Relaxed structures from a DFT study of a free-standing (001) film of 6 cation layers cut from polar orthorhombic (Pca21) Hf0.5Zr0.5O2; polar axis c, Hf and Zr in alternate planes, 1×2 cell, with 2 × (OH⁻ added on the positive face and H⁺ added on the negative face), doped with 2 Gd for Hf and 1 O vacancy per 53 Å² cell

They can include metastable forms, forms that only their symmetry keeps from distorting, and reference structures, such as a clean host or a free molecule. Many lattices were held, and may come from another functional. Learned potentials proposed many of the starting structures, and made any amorphous part.

A film (2 Gd, 4 H, 10 Hf, 49 O and 12 Zr atoms), relaxed in r2SCAN+rVV10:
77
Lattice="5.0381 0 0 -0.0032 10.4978 0 0 0 30.6" pbc="T T F"
H 1.429 1.88 7.009
O 2.051 1.245 7.395
O 2.611 4.181 7.448
H 3.379 4.791 7.403
O 4.614 5.989 8.075
O 0.536 8.614 8.161
O 0.216 3.204 8.31
O 4.313 0.586 8.688
Zr 3.466 2.442 8.689
Hf 1.116 4.908 8.765
Hf 1.103 10.433 8.801
Zr 3.985 7.707 8.869
O 2.289 6.488 9.738
O 2.692 9.184 9.761
O 2.106 1.306 10.006
O 2.614 3.865 9.994
O 0.319 4.631 10.679
O 4.613 7.207 10.682
O 0.374 9.817 10.728
O 4.437 2.087 10.833
Hf 3.632 0.228 11.126
Zr 1.424 8.056 11.15
Hf 3.555 5.362 11.215
Zr 1.232 2.774 11.302
O 2.269 6.592 12.399
O 2.744 9.228 12.374
O 2.24 1.311 12.48
O 2.659 4 12.497
O 4.603 0.615 13.101
O 4.591 5.858 13.097
O 0.428 8.47 13.105
O 0.378 3.261 13.23
Zr 3.638 2.394 13.721
Zr 3.698 7.684 13.696
Hf 1.303 10.279 13.696
Hf 1.301 5.069 13.767
O 2.252 1.194 14.976
O 2.703 3.853 14.999
O 2.288 6.472 14.963
O 2.693 9.099 14.957
O 4.579 1.926 15.638
O 4.628 7.161 15.585
O 0.318 9.794 15.574
O 0.378 4.58 15.659
Zr 1.297 2.739 16.234
Hf 3.668 5.405 16.228
Zr 1.313 8.04 16.231
Hf 3.615 0.127 16.251
O 2.242 1.34 17.475
O 2.727 3.984 17.491
O 2.311 6.59 17.483
O 2.641 9.238 17.519
O 4.604 0.654 18.079
O 0.294 8.495 18.129
O 0.361 3.306 18.226
O 4.638 5.865 18.155
Zr 3.625 2.418 18.728
Hf 1.407 5.106 18.655
Hf 1.235 10.248 18.791
Zr 3.644 7.638 18.895
O 2.221 1.193 19.919
O 2.12 6.423 20.019
O 2.539 3.816 20.064
O 2.665 9.138 20.064
O 4.548 1.955 20.601
O 4.485 7.095 20.74
O 0.249 9.895 20.699
Zr 3.482 0.22 21.242
Zr 1.276 2.636 21.275
Gd 3.552 5.301 21.512
Gd 1.339 7.983 21.475
O 0.498 4.348 21.931
O 2.439 1.619 22.463
O 2.886 9.347 22.733
O 2.156 6.353 22.925
H 1.472 5.656 22.976
H 2.687 9.734 23.591

A film (2 Gd, 4 H, 10 Hf, 49 O and 12 Zr atoms), relaxed in r2SCAN+rVV10:
77
Lattice="5.0381 0 0 -0.0032 10.4978 0 0 0 30.6" pbc="T T F"
H 1.414 1.868 7.006
O 2.036 1.233 7.39
O 2.597 4.169 7.442
H 3.365 4.779 7.397
O 4.6 5.978 8.071
O 0.523 8.602 8.156
O 0.201 3.192 8.303
O 4.299 0.573 8.678
Zr 3.453 2.429 8.682
Hf 1.102 4.896 8.76
Hf 1.089 10.42 8.796
Zr 3.971 7.697 8.865
O 2.275 6.476 9.735
O 2.679 9.172 9.758
O 2.093 1.293 10.001
O 2.601 3.853 9.988
O 0.304 4.618 10.673
O 4.6 7.194 10.678
O 0.359 9.804 10.723
O 4.424 2.073 10.826
Hf 3.617 0.215 11.123
Zr 1.411 8.043 11.146
Hf 3.541 5.35 11.21
Zr 1.218 2.762 11.295
O 2.256 6.58 12.397
O 2.731 9.215 12.372
O 2.226 1.299 12.475
O 2.645 3.987 12.492
O 4.589 0.603 13.1
O 4.578 5.846 13.092
O 0.414 8.458 13.1
O 0.363 3.248 13.222
Zr 3.625 2.383 13.717
Zr 3.687 7.67 13.693
Hf 1.291 10.266 13.693
Hf 1.287 5.055 13.764
O 2.239 1.182 14.972
O 2.688 3.839 14.994
O 2.273 6.458 14.964
O 2.681 9.086 14.954
O 4.565 1.914 15.638
O 0.358 4.562 15.649
O 4.613 7.149 15.583
O 0.308 9.78 15.572
Hf 3.604 0.114 16.245
Zr 1.286 2.729 16.23
Hf 3.654 5.392 16.229
Zr 1.301 8.024 16.229
O 2.231 1.325 17.469
O 2.708 3.975 17.486
O 2.293 6.574 17.492
O 2.631 9.225 17.515
O 4.595 0.636 18.075
O 4.631 5.851 18.142
O 0.288 8.483 18.127
O 0.358 3.288 18.231
Zr 3.62 2.41 18.717
Hf 1.393 5.09 18.677
Hf 1.226 10.236 18.779
Zr 3.638 7.621 18.887
O 2.21 1.181 19.91
O 2.573 3.799 20.04
O 2.123 6.409 20.037
O 2.651 9.127 20.065
O 4.536 1.932 20.598
O 4.49 7.088 20.702
O 0.229 9.88 20.707
Zr 3.467 0.213 21.234
Zr 1.268 2.641 21.226
Gd 3.544 5.296 21.516
Gd 1.315 7.972 21.453
O 0.522 4.413 21.724
O 2.416 1.644 22.454
O 2.776 9.435 22.791
O 2.425 6.581 22.978
H 2.448 10.048 23.461
H 2.854 7.184 23.594

A film (2 Gd, 4 H, 10 Hf, 49 O and 12 Zr atoms), relaxed in r2SCAN+rVV10:
77
Lattice="5.0381 0 0 -0.0032 10.4978 0 0 0 30.6" pbc="T T F"
H 1.43 2.015 6.988
O 2.055 1.377 7.364
O 2.618 4.309 7.422
H 3.386 4.919 7.377
O 4.619 6.118 8.049
O 0.553 8.733 8.135
O 0.224 3.334 8.279
O 4.323 0.707 8.634
Zr 3.477 2.564 8.657
Hf 1.122 5.038 8.737
Hf 1.115 0.06 8.765
Zr 3.997 7.837 8.847
O 2.296 6.615 9.713
O 2.702 9.311 9.732
O 2.116 1.425 9.977
O 2.619 3.991 9.966
O 0.321 4.763 10.652
O 4.619 7.331 10.663
O 0.376 9.939 10.69
O 4.448 2.209 10.776
Hf 3.642 0.355 11.095
Zr 1.431 8.183 11.12
Hf 3.552 5.489 11.191
Zr 1.239 2.901 11.263
O 2.753 9.356 12.341
O 2.268 6.724 12.372
O 2.253 1.447 12.459
O 2.661 4.127 12.472
O 4.621 0.749 13.055
O 4.574 5.993 13.095
O 0.436 8.598 13.087
O 0.362 3.403 13.154
Zr 3.657 2.515 13.692
Hf 1.271 5.185 13.727
Zr 3.702 7.831 13.676
Hf 1.331 10.418 13.673
O 2.268 6.591 14.921
O 2.725 9.237 14.907
O 2.291 1.325 14.984
O 2.672 3.972 14.966
O 0.343 9.912 15.494
O 4.658 2.078 15.561
O 0.349 4.714 15.631
O 4.599 7.273 15.663
Hf 3.579 5.459 16.131
Hf 3.703 0.321 16.212
Zr 1.324 8.174 16.173
Zr 1.349 2.89 16.314
O 2.715 9.403 17.414
O 2.4 1.506 17.539
O 2.804 4.15 17.492
O 2.374 6.706 17.494
O 4.793 0.796 18
O 0.399 8.659 17.999
O 0.44 3.494 18.159
Zr 3.679 7.901 18.643
Hf 1.415 10.43 18.781
Zr 3.833 2.469 18.913
Hf 1.504 5.147 18.884
O 4.743 6.158 18.857
O 2.805 9.18 19.936
O 2.916 4.012 20.003
O 2.356 1.266 20.068
O 2.432 6.668 20.146
O 0.395 9.714 20.473
O 4.722 2.018 20.722
O 0.641 4.689 20.759
Zr 3.985 5.571 21.083
Zr 1.432 8.194 21.302
Gd 3.663 0.096 21.505
Gd 1.618 2.841 21.491
O 4.75 7.242 21.793
O 3.032 4.571 22.636
O 2.333 9.124 22.661
O 2.48 1.459 23.029
H 2.143 0.772 23.612
H 3.138 4.684 23.582

A film (2 Gd, 4 H, 10 Hf, 49 O and 12 Zr atoms), relaxed in r2SCAN+rVV10:
77
Lattice="5.0381 0 0 -0.0032 10.4978 0 0 0 30.6" pbc="T T F"
H 1.522 1.824 6.992
O 2.143 1.188 7.379
O 2.699 4.123 7.432
H 3.467 4.733 7.385
O 4.704 5.929 8.054
O 0.614 8.565 8.132
O 0.304 3.145 8.29
O 4.402 0.533 8.69
Zr 3.555 2.387 8.673
Hf 1.204 4.849 8.749
Zr 4.072 7.646 8.847
Hf 1.193 10.374 8.783
O 2.377 6.431 9.715
O 2.779 9.126 9.736
O 2.194 1.251 9.991
O 2.704 3.808 9.978
O 0.41 4.572 10.663
O 4.703 7.15 10.66
O 0.465 9.759 10.707
O 4.526 2.041 10.826
Hf 3.726 0.176 11.103
Zr 1.513 8 11.13
Hf 3.645 5.306 11.197
Zr 1.329 2.716 11.289
O 2.359 6.537 12.376
O 2.838 9.175 12.351
O 2.338 1.257 12.467
O 2.752 3.948 12.483
O 4.706 0.568 13.068
O 4.684 5.8 13.073
O 0.521 8.418 13.079
O 0.487 3.202 13.231
Zr 3.754 2.337 13.695
Zr 3.783 7.632 13.678
Hf 1.399 10.219 13.673
Hf 1.389 5.024 13.759
O 2.373 6.42 14.931
O 2.781 9.056 14.946
O 2.369 1.141 14.962
O 2.808 3.794 14.974
O 4.719 7.098 15.527
O 0.386 9.768 15.526
O 4.686 1.888 15.642
O 0.473 4.499 15.692
Zr 1.45 2.65 16.162
Hf 3.746 5.36 16.213
Zr 1.379 8.022 16.2
Hf 3.714 0.094 16.291
O 2.377 6.576 17.428
O 2.294 1.319 17.484
O 2.739 3.926 17.5
O 2.696 9.221 17.516
O 4.703 5.842 18.039
O 0.328 8.494 18.025
O 4.67 0.662 18.118
Hf 1.44 5.095 18.635
Zr 3.617 2.345 18.849
O 0.4 3.321 18.76
Zr 3.685 7.648 18.795
Hf 1.27 10.176 18.897
O 2.169 1.21 19.99
O 2.23 6.388 19.953
O 2.646 3.893 20.127
O 2.7 8.996 20.054
O 4.625 6.977 20.549
O 4.453 1.908 20.737
O 0.346 9.74 20.689
Zr 1.116 2.779 21.062
Zr 3.613 5.417 21.318
Gd 3.477 0.057 21.475
Gd 1.407 7.824 21.504
O 0.313 4.449 21.733
O 2.076 1.81 22.625
O 2.696 6.323 22.684
O 2.61 9.177 23.016
H 1.968 1.932 23.57
H 2.934 8.49 23.608

A film (2 Gd, 4 H, 10 Hf, 49 O and 12 Zr atoms), relaxed in r2SCAN+rVV10:
77
Lattice="5.0381 0 0 -0.0032 10.4978 0 0 0 30.7" pbc="T T F"
H 1.487 1.963 7.022
O 2.107 1.329 7.412
H 3.433 4.876 7.418
O 2.666 4.266 7.465
O 4.667 6.076 8.092
O 0.588 8.701 8.176
O 0.271 3.29 8.328
O 4.367 0.671 8.707
Zr 3.522 2.528 8.707
Hf 1.161 0.021 8.817
Hf 1.17 4.995 8.781
Zr 4.039 7.794 8.887
O 2.342 6.575 9.758
O 2.745 9.27 9.774
O 2.159 1.393 10.022
O 2.668 3.954 10.012
O 0.37 4.722 10.694
O 4.665 7.296 10.702
O 0.427 9.902 10.747
O 4.489 2.176 10.844
Hf 3.687 0.316 11.141
Hf 3.606 5.452 11.236
Zr 1.48 8.141 11.167
Zr 1.283 2.865 11.314
O 2.321 6.682 12.42
O 2.798 9.315 12.382
O 2.293 1.403 12.497
O 2.71 4.091 12.517
O 4.654 0.705 13.115
O 4.643 5.954 13.118
O 0.484 8.558 13.139
O 0.424 3.357 13.228
Zr 3.695 2.488 13.735
Zr 3.751 7.775 13.719
Hf 1.365 10.376 13.709
Hf 1.342 5.154 13.787
O 2.756 9.2 14.947
O 2.309 1.292 15.003
O 2.744 3.944 15.021
O 2.332 6.555 14.984
O 4.656 2.023 15.619
O 0.389 9.887 15.587
O 0.403 4.675 15.676
O 4.645 7.257 15.658
Hf 3.704 0.255 16.237
Zr 1.366 8.118 16.213
Zr 1.366 2.849 16.28
Hf 3.675 5.462 16.278
O 2.347 1.434 17.53
O 2.746 4.07 17.531
O 2.306 6.68 17.517
O 2.745 9.324 17.463
O 4.697 0.74 18.084
O 0.414 8.596 18.139
O 0.407 3.364 18.183
O 4.628 5.973 18.248
Zr 3.696 7.811 18.721
Hf 1.373 5.121 18.765
Hf 1.374 10.423 18.756
Zr 3.74 2.456 18.884
O 2.737 9.187 19.937
O 2.256 1.291 20.049
O 2.779 4.013 20.017
O 2.257 6.583 20.072
O 0.396 9.902 20.582
O 0.432 4.721 20.679
O 4.541 2.072 20.796
O 4.545 7.312 20.879
Zr 3.74 5.472 21.087
Zr 1.352 8.228 21.136
Gd 1.435 2.82 21.437
Gd 3.537 0.105 21.503
O 2.28 8.928 22.631
O 2.839 4.654 22.735
O 2.286 1.441 23.006
H 1.928 0.783 23.61
H 2.989 4.581 23.678

A film (2 Gd, 4 H, 10 Hf, 49 O and 12 Zr atoms), relaxed in r2SCAN+rVV10:
77
Lattice="5.0381 0 0 -0.0032 10.4978 0 0 0 30.6" pbc="T T F"
H 1.603 1.952 7.022
O 2.243 1.31 7.367
O 2.84 4.224 7.426
H 3.61 4.832 7.392
O 4.836 6.03 8.068
O 0.797 8.629 8.182
O 0.435 3.255 8.295
O 4.537 0.617 8.514
Zr 3.692 2.457 8.648
Hf 1.351 4.95 8.74
Zr 4.202 7.757 8.847
Hf 1.31 10.485 8.763
O 2.516 6.527 9.696
O 2.92 9.237 9.77
O 2.339 1.325 9.988
O 2.834 3.887 9.971
O 0.563 4.674 10.68
O 4.832 7.231 10.652
O 0.555 9.88 10.684
O 4.669 2.08 10.751
Zr 1.616 8.133 11.115
Hf 3.813 0.259 11.162
Hf 3.784 5.393 11.152
Zr 1.425 2.787 11.281
O 2.475 6.62 12.327
O 2.918 9.27 12.38
O 2.428 1.363 12.482
O 2.888 4.021 12.457
O 0.576 8.519 13.036
O 4.783 0.694 13.142
O 4.762 5.868 13.091
O 0.507 3.363 13.197
Hf 1.551 5.164 13.57
Zr 3.886 7.702 13.722
Hf 1.493 10.296 13.734
Zr 3.791 2.445 13.759
O 2.306 6.494 14.91
O 2.849 9.032 14.938
O 2.368 1.284 14.991
O 2.571 3.879 14.992
O 4.788 7.119 15.543
O 0.59 9.791 15.539
O 4.71 2.262 15.704
Zr 1.441 8.006 16.202
Gd 3.763 0.121 16.35
Gd 3.715 5.285 16.344
Zr 1.487 2.723 16.375
O 0.684 4.609 17.005
O 2.119 1.314 17.703
O 2.48 6.6 17.682
O 2.596 9.189 17.666
O 2.886 3.784 17.891
O 0.193 8.511 17.969
O 4.605 0.783 18.392
Hf 1.427 5.031 18.916
Hf 1.176 10.178 18.855
Zr 3.615 7.826 18.981
Zr 3.549 2.313 19.174
O 0.329 3.329 19.449
O 4.732 6.041 19.525
O 2.111 1.057 20.21
O 2.29 6.542 20.227
O 2.411 9.038 20.162
O 2.598 3.897 20.517
O 4.945 9.347 20.564
O 4.447 1.57 21.148
Zr 1.017 2.695 21.389
Hf 3.775 5.498 21.429
Hf 3.295 10.39 21.454
Zr 1.346 7.845 21.651
O 4.61 7.138 22.112
O 0.107 4.245 22.204
O 2.188 1.481 22.72
O 2.21 6.05 22.729
O 2.301 9.207 22.717
H 1.465 5.423 22.817
H 1.912 1.147 23.578

A film (2 Gd, 4 H, 10 Hf, 49 O and 12 Zr atoms), relaxed in r2SCAN+rVV10:
77
Lattice="5.0381 0 0 -0.0032 10.4978 0 0 0 30.5" pbc="T T F"
H 1.493 1.993 7.004
O 2.11 1.355 7.393
O 2.661 4.272 7.42
H 3.429 4.88 7.36
O 4.69 6.088 8.017
O 0.595 8.749 8.159
O 0.261 3.299 8.294
O 4.367 0.704 8.728
Zr 3.514 2.552 8.682
Hf 1.174 5.004 8.745
Hf 1.164 0.063 8.808
Zr 4.041 7.794 8.814
O 2.353 6.598 9.653
O 2.769 9.304 9.734
O 2.169 1.423 10.021
O 2.661 3.96 9.965
O 4.696 7.317 10.614
O 0.394 4.732 10.672
O 0.456 9.955 10.75
O 4.501 2.185 10.91
Hf 3.699 0.329 11.122
Zr 1.499 8.184 11.079
Hf 3.61 5.458 11.175
Zr 1.303 2.882 11.342
O 2.346 6.769 12.283
O 2.843 9.334 12.363
O 2.3 1.379 12.505
O 2.786 4.027 12.455
O 4.498 5.961 12.991
O 0.559 8.566 13.113
O 4.681 0.683 13.215
O 0.419 3.328 13.303
Zr 3.813 7.767 13.642
Zr 3.709 2.49 13.7
Gd 1.379 5.333 13.74
Hf 1.419 10.356 13.711
O 2.407 1.242 15.04
O 2.576 6.685 15.021
O 2.876 9.212 14.985
O 2.681 3.83 15.094
O 0.013 6.982 15.401
O 0.486 9.839 15.676
O 4.731 2.079 15.795
Hf 3.772 0.199 16.248
Zr 1.522 8.022 16.186
Gd 3.786 5.316 16.344
Zr 1.515 2.725 16.371
O 0.757 4.612 16.996
O 2.28 1.263 17.6
O 2.831 9.26 17.572
O 2.58 6.6 17.722
O 2.949 3.758 17.899
O 0.388 8.382 18.005
O 4.679 0.698 18.194
Hf 1.292 10.155 18.686
Hf 1.538 5.019 18.912
Zr 3.751 7.818 19.012
Zr 3.653 2.254 19.099
O 0.412 3.27 19.371
O 4.887 6.04 19.626
O 2.167 1.001 20.094
O 2.367 8.989 20.062
O 2.45 6.495 20.241
O 2.666 3.832 20.494
O 4.879 9.17 20.523
O 4.524 1.445 21.008
Zr 1.08 2.615 21.307
Hf 3.298 10.3 21.366
Hf 3.843 5.427 21.473
Zr 1.354 7.738 21.591
O 0.149 4.101 22.183
O 4.698 7.011 22.242
O 2.249 1.384 22.626
O 2.324 9.104 22.628
O 2.249 5.954 22.718
H 1.508 5.334 22.845
H 1.986 1.072 23.496

A film (2 Gd, 4 H, 10 Hf, 49 O and 12 Zr atoms), relaxed in r2SCAN+rVV10:
77
Lattice="5.0381 0 0 -0.0032 10.4978 0 0 0 30.6" pbc="T T F"
H 1.574 1.939 7.005
O 2.215 1.296 7.347
O 2.812 4.208 7.406
H 3.583 4.816 7.369
O 4.81 6.013 8.043
O 0.769 8.614 8.155
O 0.407 3.239 8.272
O 4.509 0.601 8.495
Zr 3.665 2.442 8.627
Hf 1.324 4.933 8.718
Hf 1.283 10.468 8.741
Zr 4.178 7.738 8.824
O 2.49 6.51 9.676
O 2.893 9.219 9.747
O 2.311 1.309 9.967
O 2.806 3.87 9.951
O 4.808 7.213 10.629
O 4.642 2.064 10.732
O 0.535 4.656 10.657
O 0.528 9.861 10.661
Hf 3.786 0.242 11.139
Hf 3.757 5.377 11.131
Zr 1.592 8.116 11.094
Zr 1.399 2.771 11.261
O 2.45 6.604 12.309
O 2.861 4.005 12.438
O 2.892 9.253 12.358
O 2.402 1.346 12.461
O 0.55 8.501 13.014
O 4.757 0.676 13.121
O 4.737 5.85 13.066
O 0.48 3.347 13.177
Hf 1.525 5.147 13.551
Zr 3.766 2.426 13.738
Zr 3.865 7.683 13.702
Hf 1.467 10.277 13.713
O 2.283 6.473 14.895
O 2.823 9.011 14.917
O 2.341 1.265 14.97
O 2.543 3.861 14.975
O 4.768 7.091 15.521
O 0.563 9.766 15.517
O 4.684 2.243 15.68
Zr 1.42 7.983 16.183
Gd 3.736 0.101 16.325
Gd 3.688 5.264 16.331
Zr 1.458 2.705 16.355
O 0.653 4.585 17.002
O 2.57 9.169 17.641
O 2.088 1.293 17.681
O 2.461 6.575 17.684
O 2.859 3.76 17.878
O 0.162 8.493 17.938
O 4.576 0.764 18.363
Hf 1.15 10.162 18.822
Hf 1.412 4.999 18.911
Zr 3.602 7.817 18.973
Zr 3.52 2.284 19.168
O 0.279 3.325 19.453
O 4.735 6.051 19.544
O 2.362 9.013 20.129
O 2.079 1.025 20.187
O 2.275 6.492 20.247
O 2.553 3.868 20.5
O 4.885 9.271 20.528
O 4.437 1.499 21.109
Zr 0.979 2.68 21.395
Hf 3.784 5.463 21.412
Hf 3.253 10.356 21.43
Zr 1.311 7.804 21.609
O 4.998 4.114 22.218
O 4.641 7.069 22.168
O 2.156 1.426 22.701
O 2.266 6.086 22.738
O 2.285 9.146 22.699
H 1.877 1.086 23.556
H 2.604 6.364 23.595

A film (2 Gd, 4 H, 10 Hf, 49 O and 12 Zr atoms), relaxed in r2SCAN+rVV10:
77
Lattice="5.0381 0 0 -0.0032 10.4978 0 0 0 30.7" pbc="T T F"
H 1.602 1.943 6.995
O 2.239 1.299 7.339
O 2.832 4.217 7.404
H 3.604 4.825 7.371
O 4.828 6.014 8.043
O 0.783 8.617 8.142
O 0.428 3.245 8.258
O 4.528 0.603 8.505
Zr 3.688 2.45 8.623
Hf 1.343 4.936 8.717
Hf 1.307 10.469 8.73
Zr 4.197 7.741 8.82
O 2.508 6.513 9.675
O 2.911 9.219 9.732
O 2.824 3.876 9.95
O 2.326 1.315 9.959
O 4.825 7.216 10.627
O 0.552 9.856 10.647
O 4.663 2.082 10.704
O 0.557 4.661 10.662
Hf 3.818 0.254 11.115
Hf 3.778 5.378 11.136
Zr 1.61 8.113 11.083
Zr 1.421 2.773 11.258
O 2.47 6.606 12.307
O 2.914 9.257 12.343
O 2.889 4.006 12.439
O 2.432 1.353 12.451
O 4.799 0.69 13.038
O 0.567 8.499 13.011
O 4.759 5.864 13.088
O 0.514 3.345 13.189
Hf 1.551 5.143 13.557
Zr 3.801 2.41 13.736
Zr 3.862 7.703 13.688
Hf 1.489 10.291 13.676
O 2.243 6.498 14.89
O 2.819 9.034 14.92
O 2.395 1.225 14.965
O 2.604 3.86 14.993
O 0.522 9.81 15.438
O 4.735 2.114 15.62
O 4.707 7.155 15.551
Zr 1.363 8.059 16.129
Zr 1.484 2.648 16.284
Gd 3.774 0.091 16.408
Gd 3.673 5.354 16.399
O 0.564 4.373 16.918
O 2.199 6.66 17.577
O 2.439 9.22 17.64
O 2.126 1.338 17.74
O 2.749 3.842 17.944
O 5.022 8.853 17.952
O 4.652 1.065 18.441
O 4.618 6.171 18.481
Hf 1.233 5.088 18.764
Zr 3.502 7.783 18.8
Hf 1.119 10.29 18.902
Zr 3.399 2.395 19.247
O 4.886 3.924 19.907
O 2.23 6.463 20.114
O 2.467 9.083 20.132
O 2.035 1.14 20.283
O 2.311 3.852 20.577
O 0.014 9.568 20.774
O 4.352 1.681 21.173
O 4.68 6.934 21.157
Hf 3.71 5.231 21.308
Zr 1.384 7.882 21.462
Hf 3.277 10.438 21.482
Zr 0.85 2.804 21.623
O 4.826 4.173 22.57
O 2.312 6.166 22.631
O 2.39 9.132 22.698
O 2.064 1.493 22.816
H 2.521 6.3 23.559
H 1.878 1.183 23.705

A film (2 Gd, 4 H, 10 Hf, 49 O and 12 Zr atoms), relaxed in r2SCAN+rVV10:
77
Lattice="5.0381 0 0 -0.0032 10.4978 0 0 0 30.9" pbc="T T F"
H 0.711 8.703 6.982
H 3.634 5.056 7.842
O 2.908 4.378 7.888
O 0.573 9.041 7.869
O 3.328 1.009 8.175
O 4.867 6.115 8.335
O 0.606 3.012 8.607
Gd 1.152 0.454 8.97
Zr 3.683 2.674 9.079
Zr 1.221 4.984 9.078
Gd 3.984 8.025 9.179
O 2.274 6.591 10.134
O 2.504 9.376 10.228
O 2.654 3.98 10.446
O 2.357 1.506 10.472
O 0.04 9.643 10.583
O 4.796 1.777 10.754
O 0.209 4.54 10.915
O 4.653 7.176 11.095
Hf 3.597 0.233 11.516
Zr 1.35 8.153 11.499
Zr 1.29 2.861 11.637
Hf 3.564 5.501 11.581
O 2.227 6.679 12.796
O 2.664 9.319 12.808
O 2.262 1.408 12.915
O 2.67 4.078 12.922
O 4.658 0.741 13.35
O 0.327 8.646 13.418
O 0.321 3.352 13.503
O 4.589 5.953 13.489
Zr 3.635 2.484 14.134
Hf 1.276 5.134 14.137
Zr 3.653 7.754 14.06
Hf 1.293 10.38 14.115
O 2.276 1.248 15.414
O 2.257 6.528 15.362
O 2.669 9.161 15.368
O 2.687 3.912 15.455
O 4.633 1.94 15.946
O 4.599 7.237 15.949
O 0.32 4.625 15.981
O 0.299 9.869 15.987
Zr 1.287 2.813 16.636
Hf 3.634 5.472 16.627
Zr 1.284 8.087 16.611
Hf 3.619 0.225 16.672
O 2.27 1.448 17.944
O 2.279 6.686 17.893
O 2.651 9.321 17.91
O 2.713 4.096 18.064
O 0.303 3.311 18.376
O 4.674 6.048 18.406
O 0.294 8.626 18.52
O 4.585 0.785 18.556
Hf 1.253 5.099 19.143
Zr 3.636 7.722 19.139
Hf 1.253 10.408 19.139
Zr 3.66 2.566 19.318
O 2.184 1.205 20.436
O 2.229 6.515 20.426
O 2.587 9.136 20.379
O 4.879 4.342 20.481
O 2.367 3.936 20.802
O 0.123 9.729 21.13
O 4.511 1.849 21.199
O 4.641 7.056 21.178
Hf 3.354 0.108 21.676
Hf 3.657 5.389 21.715
Zr 1.379 8.102 21.681
Zr 0.845 3.046 21.915
O 2.423 9.326 22.906
O 2.191 1.702 22.981
O 4.762 4.266 23.005
O 2.21 6.404 22.966
H 2.065 1.409 23.888
H 2.276 6.511 23.918

A film (2 Gd, 4 H, 10 Hf, 49 O and 12 Zr atoms), relaxed in r2SCAN+rVV10:
77
Lattice="5.0381 0 0 -0.0032 10.4978 0 0 0 31" pbc="T T F"
H 4.267 5.989 7.024
O 2.076 1.641 7.942
H 1.351 2.32 7.888
O 4.398 6.319 7.915
O 1.635 8.769 8.25
O 0.125 3.381 8.379
O 4.378 0.282 8.66
Gd 3.817 8.225 9.025
Zr 3.763 2.26 9.125
Zr 1.289 10.444 9.144
Gd 0.989 5.302 9.227
O 2.728 3.888 10.189
O 2.473 6.64 10.286
O 2.336 1.252 10.492
O 2.627 9.287 10.536
O 4.924 6.914 10.629
O 0.172 9.565 10.838
O 4.763 1.812 10.96
O 0.306 4.443 11.128
Zr 1.417 2.786 11.624
Hf 3.634 5.438 11.556
Zr 1.378 8.004 11.576
Hf 3.685 0.154 11.697
O 2.765 3.995 12.86
O 2.337 6.583 12.863
O 2.339 1.344 12.968
O 2.745 9.226 12.979
O 4.708 5.944 13.408
O 4.719 0.642 13.508
O 0.381 8.533 13.485
O 0.436 3.25 13.57
Hf 1.346 5.047 14.126
Zr 3.734 2.42 14.18
Zr 3.702 7.675 14.161
Hf 1.37 10.278 14.206
O 2.317 6.427 15.417
O 2.34 1.17 15.47
O 2.754 3.841 15.458
O 2.72 9.071 15.487
O 4.685 1.87 16.026
O 0.371 4.549 15.979
O 4.661 7.141 16.011
O 0.355 9.777 16.069
Hf 3.675 0.149 16.74
Zr 1.35 2.745 16.664
Hf 3.697 5.378 16.678
Zr 1.34 7.992 16.696
O 2.319 1.372 18
O 2.347 6.6 17.956
O 2.716 9.242 17.994
O 2.763 4.012 18.094
O 0.352 3.243 18.404
O 4.739 5.967 18.456
O 4.639 0.703 18.626
O 0.358 8.539 18.597
Hf 1.312 5.013 19.195
Zr 3.696 7.638 19.208
Hf 1.314 10.329 19.203
Zr 3.721 2.483 19.365
O 2.239 1.124 20.501
O 4.937 4.251 20.528
O 2.287 6.43 20.485
O 2.642 9.053 20.45
O 2.426 3.849 20.843
O 4.699 6.967 21.235
O 0.177 9.641 21.207
O 4.568 1.764 21.251
Hf 3.41 0.023 21.743
Zr 1.437 8.017 21.748
Hf 3.716 5.299 21.767
Zr 0.908 2.955 21.962
O 2.251 1.62 23.042
O 2.268 6.308 23.022
O 2.48 9.239 22.973
O 4.823 4.176 23.054
H 2.132 1.343 23.955
H 2.331 6.403 23.976

A film (2 Gd, 4 H, 10 Hf, 49 O and 12 Zr atoms), relaxed in r2SCAN+rVV10:
77
Lattice="5.0381 0 0 -0.0032 10.4978 0 0 0 30.4" pbc="T T F"
H 3.567 0.076 7.004
O 3.015 0.83 7.281
O 2.882 4.714 7.261
H 3.605 5.379 7.298
O 4.84 9.239 7.594
O 0.77 3.134 8.006
O 4.868 6.303 8.048
Gd 3.637 2.74 8.296
Gd 1.133 0.261 8.518
Zr 1.264 5.02 8.553
Zr 4.101 8.018 8.891
O 2.59 9.295 9.65
O 2.388 6.633 9.66
O 2.46 1.443 9.877
O 2.682 4.01 9.878
O 4.923 1.633 10.106
O 0.118 9.498 10.233
O 0.269 4.485 10.422
O 4.728 7.126 10.701
Hf 3.669 0.236 11.001
Zr 1.359 2.787 11.023
Hf 3.635 5.412 11.078
Zr 1.466 8.059 11.054
O 2.297 6.576 12.312
O 2.762 9.25 12.274
O 2.344 1.34 12.352
O 2.753 3.977 12.373
O 4.746 0.676 12.804
O 0.405 3.262 12.941
O 4.652 5.852 13.021
O 0.453 8.546 13.001
Zr 3.72 2.426 13.595
Hf 1.358 5.034 13.612
Zr 3.751 7.668 13.563
Hf 1.381 10.316 13.596
O 2.333 6.452 14.85
O 2.769 9.1 14.842
O 2.366 1.181 14.873
O 2.765 3.838 14.921
O 4.719 1.868 15.409
O 0.399 4.541 15.456
O 4.67 7.171 15.46
O 0.402 9.815 15.484
Hf 3.706 0.155 16.146
Zr 1.368 2.735 16.112
Hf 3.714 5.396 16.107
Zr 1.375 8.017 16.083
O 2.356 1.369 17.412
O 2.357 6.609 17.374
O 2.741 9.243 17.383
O 2.794 4.018 17.537
O 0.387 3.232 17.852
O 4.752 5.963 17.89
O 4.669 0.71 18.033
O 0.383 8.545 18.001
Hf 1.336 5.021 18.622
Zr 3.722 7.643 18.614
Hf 1.338 10.328 18.61
Zr 3.745 2.489 18.798
O 2.27 1.126 19.907
O 2.314 6.436 19.904
O 2.67 9.057 19.853
O 4.961 4.259 19.959
O 2.449 3.856 20.28
O 0.207 9.65 20.608
O 4.593 1.769 20.678
O 4.725 6.976 20.656
Hf 3.437 0.028 21.15
Hf 3.739 5.31 21.193
Zr 1.462 8.024 21.157
Zr 0.927 2.967 21.395
O 2.289 6.322 22.442
O 2.508 9.246 22.381
O 2.271 1.619 22.457
O 4.843 4.187 22.484
H 2.138 1.314 23.36
H 2.349 6.422 23.396
